Relaxed structures: P63/mmc Ti3Al(0001) on P63/mmc Li3P(0001)

4 cells of Ti3Al(0001) on 7 of Li3P(0001), with [2-1-10] along [5-4-10]; the film is strained by −2.7% and −2.7% in the plane and +1.4% along its normal. The learned potential PET-MAD placed the film on the substrate, for up to three pairs of terminations. DFT then relaxed up to 6 Å on each side of the interface, with the rest of the substrate held and the rest of the film rigid, and the same atoms of each slab alone.

The interface (20 Al, 126 Li, 42 P and 60 Ti atoms), relaxed in r2SCAN+rVV10:
248
Lattice="-2.1105 10.9666 0 -8.4421 -7.3111 0 0 0 46.08" pbc="T T F"
Li -8.441 -2.435 6.609
Li -4.22 -2.435 6.609
Li -6.33 1.22 6.609
Li -2.109 1.22 6.609
Li -8.441 4.876 6.609
Li -4.22 4.876 6.609
Li -2.109 8.531 6.609
P -8.443 -4.874 7.744
P -6.332 -1.218 7.744
P -2.111 -1.218 7.744
P -8.443 2.437 7.744
P -4.222 2.437 7.744
P -6.332 6.093 7.744
P -2.111 6.093 7.744
Li -6.332 -3.656 7.857
Li -8.443 0 7.857
Li -4.221 0 7.857
Li 0 0 7.857
Li -6.332 3.655 7.857
Li -2.111 3.655 7.857
Li -4.221 7.311 7.857
Li -8.444 -2.437 9.033
Li -4.223 -2.437 9.033
Li -6.333 1.218 9.033
Li -2.112 1.218 9.033
Li -8.444 4.874 9.033
Li -4.223 4.874 9.033
Li -2.112 8.529 9.033
Li -8.444 -4.874 10.268
Li -6.334 -1.218 10.268
Li -2.113 -1.218 10.268
Li -8.444 2.437 10.268
Li -4.223 2.437 10.268
Li -6.334 6.093 10.268
Li -2.113 6.093 10.268
Li -6.332 -3.655 11.507
P -8.442 -2.437 11.507
P -4.221 -2.437 11.507
Li -8.442 0 11.507
Li -4.221 0 11.507
Li 0 0 11.507
P -6.332 1.218 11.507
P -2.111 1.218 11.507
Li -6.332 3.655 11.507
Li -2.111 3.655 11.507
P -8.442 4.874 11.507
P -4.221 4.874 11.507
Li -4.221 7.311 11.507
P -2.111 8.53 11.507
Li -8.442 -4.874 12.758
Li -6.332 -1.219 12.758
Li -2.111 -1.219 12.758
Li -8.442 2.437 12.758
Li -4.221 2.437 12.758
Li -6.332 6.093 12.758
Li -2.111 6.093 12.758
Li -8.442 -2.437 14.022
Li -4.221 -2.437 14.022
Li -6.332 1.218 14.022
Li -2.111 1.218 14.022
Li -8.442 4.874 14.022
Li -4.221 4.874 14.022
Li -2.111 8.53 14.022
P -8.442 -4.874 15.273
Li -6.332 -3.655 15.273
P -6.332 -1.219 15.273
P -2.111 -1.219 15.273
Li -8.442 0 15.273
Li -4.221 0 15.273
Li 0 0 15.273
P -8.442 2.437 15.273
P -4.221 2.437 15.273
Li -6.332 3.655 15.273
Li -2.111 3.655 15.273
P -6.332 6.093 15.273
P -2.111 6.093 15.273
Li -4.221 7.311 15.273
Li -8.442 -2.437 16.525
Li -4.221 -2.437 16.525
Li -6.332 1.218 16.525
Li -2.111 1.218 16.525
Li -8.442 4.874 16.525
Li -4.221 4.874 16.525
Li -2.111 8.53 16.525
Li -8.442 -4.874 17.789
Li -6.332 -1.219 17.789
Li -2.111 -1.219 17.789
Li -8.442 2.437 17.789
Li -4.221 2.437 17.789
Li -6.332 6.093 17.789
Li -2.111 6.093 17.789
Li -6.332 -3.655 19.04
P -8.442 -2.437 19.04
P -4.221 -2.437 19.04
Li -8.442 0 19.04
Li -4.221 0 19.04
Li 0 0 19.04
P -6.332 1.218 19.04
P -2.111 1.218 19.04
Li -6.332 3.655 19.04
Li -2.111 3.655 19.04
P -8.442 4.874 19.04
P -4.221 4.874 19.04
Li -4.221 7.311 19.04
P -2.111 8.53 19.04
Li -8.442 -4.874 20.292
Li -6.332 -1.219 20.292
Li -2.111 -1.219 20.292
Li -8.442 2.437 20.292
Li -4.221 2.437 20.292
Li -6.332 6.093 20.292
Li -2.111 6.093 20.292
Li -8.442 -2.437 21.556
Li -4.221 -2.437 21.556
Li -6.332 1.218 21.556
Li -2.111 1.218 21.556
Li -8.442 4.874 21.556
Li -4.221 4.874 21.556
Li -2.111 8.53 21.556
P -2.105 -1.218 22.741
Li -10.543 3.662 22.654
P -8.413 -4.863 22.819
Li -6.314 -3.664 22.811
P -6.337 -1.207 22.842
Li -4.22 -0.002 22.792
P -4.239 2.441 22.793
P -8.439 2.457 22.812
Li -6.348 3.652 22.759
Li -8.441 0.025 22.863
Li -2.11 3.63 22.939
P -6.329 6.075 22.855
P -2.094 6.058 22.88
Li -4.205 7.307 22.916
Li -2.014 1.153 23.927
Li -2.091 8.624 23.933
Li -4.223 -2.46 24.008
Li -8.347 -2.384 23.982
Li -6.358 1.282 24.087
Li -8.478 4.791 24.074
Li -4.319 4.805 24.076
Li -4.127 1.924 25.214
Li -2.271 -1.327 25.304
Li -6.891 6.358 25.34
Li -8.466 -4.898 25.357
Li -5.938 -1.003 25.373
Li -2.041 6.344 25.369
Li -8.297 2.397 25.459
Li -2.14 10.932 25.788
P -2.053 1.279 26.302
P -2.124 8.584 26.28
P -4.3 -2.507 26.516
P -6.064 1.254 26.721
P -8.581 4.917 26.709
Li -3.966 -0.107 27.24
Li -8.269 0.382 27.157
Li -4.278 7.447 27.18
Li -6.545 -3.617 27.37
Li -6.667 3.494 27.548
Li -1.763 3.695 27.539
Li -3.959 2.427 27.613
Li -1.542 -0.99 27.77
Li -6.381 6.105 27.828
Li -6.094 -1.154 27.871
Li -0.313 1.496 27.862
Li -9.393 2.65 27.922
Li -2.042 6.789 27.907
P -8.458 -1.903 28.083
P -3.827 4.973 28.108
Ti -5.916 1.461 29.626
Ti -8.842 5.133 29.675
Ti -7.539 -2.981 30.112
Ti -8.118 -0.259 30.086
Ti -1.726 5.264 30.095
Al -2.251 8.121 30.126
Ti -2.855 -2.031 30.18
Ti -3.318 0.722 30.174
Al -1.163 2.491 30.199
Ti -3.822 3.414 30.184
Al -6.37 4.338 30.213
Ti -4.382 6.299 30.157
Ti -4.933 -3.84 30.319
Al -5.423 -1.118 30.299
Ti -0.539 -0.14 30.366
Ti -8.477 2.561 30.397
Al -8.556 -1.728 32.45
Ti -6.459 0.134 32.448
Ti -8.015 -4.518 32.456
Ti -5.943 -2.577 32.537
Ti -3.831 -0.821 32.496
Ti -9.131 1 32.494
Ti -1.747 1.058 32.508
Al -4.334 1.934 32.463
Ti -6.869 2.846 32.502
Ti -2.176 3.738 32.471
Ti -4.857 4.738 32.495
Ti -7.51 5.515 32.45
Ti -2.74 6.542 32.48
Al -5.401 7.427 32.514
Ti -3.27 9.222 32.483
Al -9.594 3.764 32.554
Ti -6.977 -5.701 34.832
Ti -4.829 -3.835 34.833
Ti -7.521 -2.908 34.832
Ti -2.756 -2.046 34.832
Al -5.388 -1.104 34.831
Ti -8.032 -0.218 34.832
Ti -0.608 -0.18 34.833
Ti -3.3 0.748 34.832
Ti -5.884 1.648 34.833
Ti -8.577 2.575 34.832
Al -1.167 2.552 34.831
Ti -3.811 3.437 34.832
Al -6.443 4.379 34.831
Ti -1.663 5.304 34.833
Ti -4.356 6.231 34.832
Al -2.222 8.035 34.831
Al -8.551 -1.712 37.149
Al -4.33 1.944 37.149
Al -9.606 3.771 37.149
Al -5.385 7.427 37.149
Ti -8.043 -4.459 37.197
Ti -5.905 -2.605 37.198
Ti -3.821 -0.804 37.197
Ti -6.424 0.101 37.197
Ti -9.098 1.024 37.197
Ti -1.685 1.051 37.198
Ti -6.961 2.878 37.198
Ti -2.203 3.757 37.197
Ti -4.877 4.68 37.197
Ti -7.479 5.585 37.197
Ti -2.74 6.534 37.198
Ti -3.258 9.24 37.197
Ti -7.004 -5.753 39.466
Ti -4.784 -3.833 39.462
Ti -7.557 -2.873 39.468
Ti -2.783 -2.097 39.466
Ti -8.059 -0.269 39.466
Ti -0.564 -0.178 39.462
Ti -3.336 0.783 39.468
Ti -5.84 1.65 39.462
Ti -8.612 2.611 39.468
Ti -3.838 3.386 39.466
Ti -1.619 5.306 39.462
Ti -4.391 6.266 39.468
Al -5.393 -1.107 39.567
Al -1.172 2.549 39.567
Al -6.448 4.377 39.567
Al -2.227 8.032 39.567

The strained slab of P63/mmc Ti3Al(0001) alone (20 Al and 60 Ti atoms), relaxed in r2SCAN+rVV10:
80
Lattice="-2.1105 10.9666 0 -8.4421 -7.3111 0 0 0 23.04" pbc="T T F"
Al -5.379 -1.109 6.786
Al -1.159 2.547 6.786
Al -6.435 4.375 6.786
Al -2.214 8.03 6.787
Ti -6.978 -5.723 6.886
Ti -4.816 -3.843 6.905
Ti -7.514 -2.907 6.903
Ti -2.756 -2.068 6.885
Ti -8.032 -0.24 6.886
Ti -0.595 -0.187 6.905
Ti -3.293 0.749 6.902
Ti -5.871 1.64 6.905
Ti -8.57 2.576 6.902
Ti -3.813 3.416 6.886
Ti -1.649 5.296 6.905
Ti -4.349 6.231 6.902
Ti -8.046 -4.462 9.152
Ti -5.896 -2.6 9.155
Al -8.544 -1.716 9.189
Ti -3.824 -0.807 9.151
Ti -6.412 0.09 9.152
Ti -9.101 1.021 9.152
Ti -1.675 1.055 9.156
Al -4.323 1.94 9.189
Ti -6.951 2.883 9.155
Ti -2.191 3.746 9.152
Al -9.599 3.768 9.189
Ti -4.88 4.676 9.152
Ti -7.468 5.573 9.152
Ti -2.73 6.538 9.155
Al -5.378 7.423 9.189
Ti -3.246 9.229 9.152
Ti -6.968 -5.707 11.52
Ti -4.82 -3.841 11.521
Ti -7.513 -2.913 11.52
Ti -2.747 -2.051 11.52
Al -5.379 -1.109 11.519
Ti -8.023 -0.224 11.52
Ti -0.599 -0.185 11.521
Ti -3.292 0.742 11.52
Ti -5.875 1.643 11.521
Al -1.158 2.546 11.519
Ti -8.568 2.57 11.52
Ti -3.802 3.432 11.52
Al -6.434 4.374 11.519
Ti -1.654 5.298 11.521
Ti -4.347 6.225 11.52
Al -2.213 8.029 11.519
Al -8.542 -1.718 13.837
Al -4.321 1.938 13.837
Al -9.598 3.766 13.837
Al -5.377 7.421 13.837
Ti -8.034 -4.465 13.885
Ti -5.897 -2.61 13.886
Ti -3.813 -0.809 13.885
Ti -6.415 0.096 13.884
Ti -9.089 1.019 13.885
Ti -1.676 1.045 13.886
Ti -6.952 2.873 13.886
Ti -2.194 3.751 13.884
Ti -4.868 4.674 13.885
Ti -7.471 5.579 13.884
Ti -2.731 6.529 13.886
Ti -3.25 9.235 13.884
Ti -4.776 -3.839 16.15
Ti -0.555 -0.183 16.15
Ti -5.831 1.645 16.15
Ti -1.61 5.3 16.15
Ti -6.995 -5.758 16.154
Ti -7.548 -2.878 16.156
Ti -2.774 -2.103 16.154
Ti -8.051 -0.275 16.154
Ti -3.327 0.777 16.156
Ti -8.604 2.605 16.156
Ti -3.83 3.381 16.154
Ti -4.383 6.261 16.156
Al -5.384 -1.112 16.254
Al -1.163 2.543 16.254
Al -6.44 4.371 16.254
Al -2.219 8.027 16.254
